Relaxed surfaces of MnCr2C2 (Cmcm)

Miller indices refer to the conventional cell with roughly a = 2.9 Å, b = 9.4 Å, c = 7.1 Å. A slab's termination, or an adsorbate's site, needn't be the most stable one. Unless it was free, the lattice is the bulk crystal's, which may come from another functional.

A (130) slab (40 C, 40 Cr and 20 Mn atoms), relaxed in RPBE:
100
Lattice="6.8836 0 0 0 12.5559 0 0 0 23.8944" pbc="T T F"
Mn 5.163 4.758 7.307
Mn 5.163 11.036 7.307
C 5.163 2.712 7.418
C 5.163 8.99 7.418
C 0.109 5.328 7.603
C 3.333 5.328 7.603
C 0.109 11.605 7.603
C 3.333 11.605 7.603
Cr 3.909 0.952 7.801
Cr 6.417 0.952 7.801
Cr 3.909 7.23 7.801
Cr 6.417 7.23 7.801
C 1.721 1.71 7.998
Cr 0.368 3.356 8.006
Cr 3.073 3.356 8.006
C 1.721 7.988 7.998
Cr 0.368 9.634 8.006
Cr 3.073 9.634 8.006
Mn 1.721 6.035 8.33
Mn 1.721 12.313 8.33
C 5.163 0.696 9.331
C 5.163 6.974 9.331
Mn 5.163 2.696 9.365
Mn 5.163 8.974 9.365
Cr 3.877 5.33 9.702
Cr 6.448 5.33 9.702
Cr 3.877 11.608 9.702
Cr 6.448 11.608 9.702
C 0.047 3.406 9.852
C 3.394 3.406 9.852
C 0.047 9.684 9.852
C 3.394 9.684 9.852
Cr 0.537 1.457 10.031
Cr 2.905 1.457 10.031
Cr 0.537 7.735 10.031
Cr 2.905 7.735 10.031
C 1.721 5.983 10.258
C 1.721 12.261 10.258
Mn 1.721 4.096 10.541
Mn 1.721 10.374 10.541
Mn 5.163 0.772 11.284
Mn 5.163 7.05 11.284
C 5.163 5.114 11.434
C 5.163 11.392 11.434
Cr 3.924 3.38 11.775
Cr 6.402 3.38 11.775
Cr 3.924 9.658 11.775
Cr 6.402 9.658 11.775
C 0 1.456 11.947
C 3.442 1.456 11.947
C 0 7.734 11.947
C 3.442 7.734 11.947
Cr 0.482 5.811 12.119
Cr 2.96 5.811 12.119
Cr 0.482 12.089 12.119
Cr 2.96 12.089 12.119
C 1.721 4.076 12.461
C 1.721 10.354 12.461
Mn 1.721 2.14 12.61
Mn 1.721 8.418 12.61
Mn 5.163 5.095 13.354
Mn 5.163 11.373 13.354
C 5.163 3.208 13.636
C 5.163 9.486 13.636
Cr 3.978 1.456 13.863
Cr 6.347 1.456 13.863
Cr 3.978 7.734 13.863
Cr 6.347 7.734 13.863
C 3.489 5.785 14.043
C 6.836 5.785 14.043
C 3.489 12.063 14.043
C 6.836 12.063 14.043
Cr 0.435 3.861 14.192
Cr 3.007 3.861 14.192
Cr 0.435 10.139 14.192
Cr 3.007 10.139 14.192
Mn 1.721 0.217 14.529
Mn 1.721 6.495 14.529
C 1.721 2.217 14.563
C 1.721 8.495 14.563
Mn 5.163 3.156 15.564
Mn 5.163 9.433 15.564
C 5.163 1.203 15.896
Cr 3.81 5.835 15.888
Cr 6.515 5.835 15.888
C 5.163 7.481 15.896
Cr 3.81 12.113 15.888
Cr 6.515 12.113 15.888
Cr 0.467 1.96 16.093
Cr 2.975 1.96 16.093
Cr 0.467 8.238 16.093
Cr 2.975 8.238 16.093
C 3.55 3.863 16.291
C 6.775 3.863 16.291
C 3.55 10.141 16.291
C 6.775 10.141 16.291
C 1.721 0.201 16.477
C 1.721 6.479 16.477
Mn 1.721 4.432 16.587
Mn 1.721 10.71 16.587

A (130) slab with H added as an adsorbate (40 C, 40 Cr, 1 H and 20 Mn atoms, net moment 0.2 μB), relaxed in RPBE with the first 52 atoms held:
101
Lattice="6.8836 0 0 0 12.5559 0 0 0 23.8944" pbc="T T F"
Mn 5.163 4.758 6.057
Mn 5.163 11.036 6.057
C 5.163 2.712 6.168
C 5.163 8.99 6.168
C 0.109 5.328 6.353
C 3.333 5.328 6.353
C 0.109 11.605 6.353
C 3.333 11.605 6.353
Cr 3.909 0.952 6.551
Cr 6.417 0.952 6.551
Cr 3.909 7.23 6.551
Cr 6.417 7.23 6.551
C 1.721 1.71 6.748
C 1.721 7.988 6.748
Cr 0.368 3.356 6.756
Cr 3.073 3.356 6.756
Cr 0.368 9.634 6.756
Cr 3.073 9.634 6.756
Mn 1.721 6.035 7.08
Mn 1.721 12.313 7.08
C 5.163 0.696 8.081
Mn 5.163 2.696 8.115
C 5.163 6.974 8.081
Mn 5.163 8.974 8.115
Cr 3.877 5.33 8.452
Cr 6.448 5.33 8.452
Cr 3.877 11.608 8.452
Cr 6.448 11.608 8.452
C 0.047 3.406 8.602
C 3.394 3.406 8.602
C 0.047 9.684 8.602
C 3.394 9.684 8.602
Cr 0.537 1.457 8.781
Cr 2.905 1.457 8.781
Cr 0.537 7.735 8.781
Cr 2.905 7.735 8.781
C 1.721 5.983 9.008
C 1.721 12.261 9.008
Mn 1.721 4.096 9.291
Mn 1.721 10.374 9.291
Mn 5.163 0.772 10.034
Mn 5.163 7.05 10.034
C 5.163 5.114 10.184
C 5.163 11.392 10.184
Cr 3.924 3.38 10.525
Cr 6.402 3.38 10.525
Cr 3.924 9.658 10.525
Cr 6.402 9.658 10.525
C 0 1.456 10.697
C 3.442 1.456 10.697
C 0 7.734 10.697
C 3.442 7.734 10.697
Cr 0.483 5.811 10.87
Cr 2.959 5.811 10.87
Cr 0.483 12.088 10.868
Cr 2.959 12.088 10.868
C 1.721 4.076 11.211
C 1.721 10.354 11.211
Mn 1.721 2.141 11.358
Mn 1.721 8.421 11.364
Mn 5.163 5.096 12.102
Mn 5.163 11.373 12.101
C 5.163 3.211 12.386
C 5.163 9.485 12.376
Cr 3.981 1.457 12.612
Cr 6.345 1.457 12.612
Cr 3.983 7.729 12.608
Cr 6.342 7.73 12.608
C 3.487 5.785 12.794
C 6.838 5.786 12.794
C 3.488 12.065 12.789
C 6.837 12.065 12.788
Cr 0.433 3.86 12.939
Cr 3.008 3.86 12.939
Cr 0.435 10.14 12.944
Cr 3.006 10.14 12.944
Mn 1.721 0.217 13.276
C 1.72 2.217 13.31
Mn 1.721 6.514 13.286
C 1.721 8.494 13.327
Mn 5.162 3.152 14.313
Mn 5.163 9.422 14.294
C 5.163 1.198 14.637
Cr 3.803 5.832 14.64
Cr 6.522 5.833 14.64
C 5.163 7.479 14.633
Cr 3.793 12.12 14.638
Cr 6.533 12.12 14.638
Cr 0.473 1.963 14.843
Cr 2.969 1.963 14.843
Cr 0.47 8.26 14.892
Cr 2.972 8.26 14.892
C 3.554 3.863 15.042
C 6.77 3.863 15.042
C 3.582 10.179 15.012
C 6.744 10.179 15.012
C 1.721 0.195 15.224
C 1.72 6.421 15.205
Mn 1.72 4.405 15.332
Mn 1.721 10.686 15.378
H 1.721 8.908 15.996
